Relaxed structures: Pnma SnSe(100) on F-43m ZnSe(110)

6 cells of SnSe(100) on 5 of ZnSe(110), with [02-1] along [1-11]; the film is strained by +4.2% and −4.9% in the plane and +0.6% along its normal. The learned potential PET-MAD placed the film on the substrate, for up to three pairs of terminations. DFT then relaxed up to 6 Å on each side of the interface, with the rest of the substrate held and the rest of the film rigid, and the same atoms of each slab alone.

The strained slab of Pnma SnSe(100) alone (48 Se and 48 Sn atoms), relaxed in r2SCAN+rVV10:
96
Lattice="-7.9828 5.6447 0 -3.9914 -11.2894 0 0 0 33.6" pbc="T T F"
Sn -6.131 -8.558 6.645
Sn -8.127 -4.795 6.645
Sn -4.135 -2.914 6.645
Sn -10.122 -1.032 6.645
Sn -6.131 0.849 6.645
Sn -8.127 4.613 6.645
Se -8.741 -7.566 6.906
Se -4.749 -5.685 6.906
Se -10.736 -3.803 6.906
Se -6.745 -1.922 6.906
Se -2.754 -0.04 6.906
Se -8.741 1.841 6.906
Se -5.745 -8.501 9.329
Se -7.741 -4.738 9.329
Se -3.749 -2.856 9.329
Se -9.737 -0.975 9.329
Se -5.745 0.907 9.329
Se -7.741 4.67 9.329
Sn -9.126 -7.647 9.612
Sn -5.134 -5.765 9.612
Sn -11.121 -3.883 9.612
Sn -7.13 -2.002 9.612
Sn -3.139 -0.12 9.612
Sn -9.126 1.761 9.612
Sn -3.327 -7.245 12.388
Sn -9.314 -5.363 12.388
Sn -5.323 -3.481 12.388
Sn -1.331 -1.6 12.388
Sn -7.319 0.282 12.388
Sn -3.327 2.163 12.388
Se -4.731 -10.204 12.718
Se -6.727 -6.441 12.718
Se -2.736 -4.559 12.718
Se -8.723 -2.677 12.718
Se -4.731 -0.796 12.718
Se -6.727 2.967 12.718
Se -3.732 -7.384 15.114
Se -9.719 -5.503 15.114
Se -5.728 -3.621 15.114
Se -1.736 -1.739 15.114
Se -7.723 0.142 15.114
Se -3.732 2.024 15.114
Sn -4.325 -10.072 15.443
Sn -6.32 -6.309 15.443
Sn -2.329 -4.428 15.443
Sn -8.316 -2.546 15.443
Sn -4.325 -0.664 15.443
Sn -6.32 3.099 15.443
Sn -6.249 -8.592 18.169
Sn -8.245 -4.829 18.169
Sn -4.253 -2.947 18.169
Sn -10.24 -1.066 18.169
Sn -6.249 0.816 18.169
Sn -8.245 4.579 18.169
Se -8.835 -7.511 18.5
Se -4.843 -5.63 18.5
Se -10.83 -3.748 18.5
Se -6.839 -1.867 18.5
Se -2.848 0.015 18.5
Se -8.835 1.897 18.5
Se -5.844 -8.449 20.894
Se -7.839 -4.685 20.894
Se -3.848 -2.804 20.894
Se -9.835 -0.922 20.894
Se -5.844 0.959 20.894
Se -7.839 4.722 20.894
Sn -5.252 -5.766 21.226
Sn -11.239 -3.885 21.226
Sn -7.247 -2.003 21.226
Sn -3.256 -0.122 21.226
Sn -9.243 1.76 21.226
Sn -5.252 3.641 21.226
Sn -3.431 -7.228 24.014
Sn -9.418 -5.346 24.014
Sn -5.427 -3.465 24.014
Sn -1.435 -1.583 24.014
Sn -7.423 0.299 24.014
Sn -3.431 2.18 24.014
Se -4.807 -10.151 24.284
Se -6.803 -6.388 24.284
Se -2.811 -4.506 24.284
Se -8.799 -2.624 24.284
Se -4.807 -0.743 24.284
Se -6.803 3.02 24.284
Se -3.805 -7.328 26.709
Se -9.792 -5.447 26.709
Se -5.8 -3.565 26.709
Se -1.809 -1.683 26.709
Se -7.796 0.198 26.709
Se -3.805 2.08 26.709
Sn -4.426 -10.071 26.987
Sn -6.421 -6.308 26.987
Sn -2.43 -4.427 26.987
Sn -8.417 -2.545 26.987
Sn -4.426 -0.664 26.987
Sn -6.422 3.1 26.987
